Relaxed structures from a DFT study of the aqueous cleavage of the Si-Cl bond of Si(SiH3)3-Cl (a cluster model of silicon after a halogen's etch) by water (helped by F⁻); 3 further explicit waters

They can include metastable forms and fragments. Learned potentials proposed many of the starting structures.

The products' complex (1 Cl, 1 F, 17 H, 4 O and 4 Si atoms, charge -1, singlet), relaxed in B3LYP-D4 in a continuum of water:
27
pbc="F F F"
Si 1.383 3.295 -0.193
Si -0.051 1.581 0.545
Si -2.132 2.493 1.135
Si 0.897 0.528 2.426
Cl 2.174 -0.902 -1.645
O -1.47 -1.937 -0.013
F -2.126 -3.01 -2.047
O 0.296 -2.774 -3.454
O 1.018 -2.844 0.545
O -0.36 0.473 -0.681
H 1.507 4.318 0.88
H 0.839 3.951 -1.413
H 2.74 2.774 -0.506
H -3.062 1.43 1.602
H -2.755 3.19 -0.022
H -1.941 3.474 2.236
H 2.234 -0.044 2.118
H 1.057 1.534 3.511
H 0.02 -0.565 2.925
H -1.207 -1.014 -0.253
H -0.606 -2.352 0.256
H -0.552 -2.855 -2.974
H 1.481 -2.287 -0.126
H 1.173 -3.757 0.258
H -1.855 -2.543 -1.153
H 0.449 0.041 -1.071
H 0.849 -2.194 -2.888

An intermediate (1 Cl, 1 F, 17 H, 4 O and 4 Si atoms, charge -1, singlet), relaxed in B3LYP-D4 in a continuum of water:
27
pbc="F F F"
Si 1.191 0.889 3.742
Si 0.86 0.334 1.494
Si -0.801 1.542 0.373
Si 2.774 -0.223 0.27
Cl 2.064 2.78 1.25
O 0.404 -0.655 -2.698
F 0.108 -1.208 1.638
O -3.104 -1.711 -1.409
O -0.536 -2.44 -0.805
O -2.176 0.165 -3.194
H 0.673 -0.193 4.634
H 2.633 1.057 4.06
H 0.471 2.135 4.112
H -0.34 2.019 -0.955
H -1.249 2.713 1.172
H -2.006 0.692 0.141
H 4.021 0.11 1.006
H 2.798 0.466 -1.048
H 2.81 -1.69 -0.01
H 0.945 0.085 -2.383
H -0.103 -1.81 -1.43
H -3.486 -1.28 -0.629
H -2.353 1.052 -2.845
H -2.205 -2.014 -1.117
H -0.318 -2.1 0.082
H -0.479 -0.261 -2.907
H -2.596 -0.453 -2.545
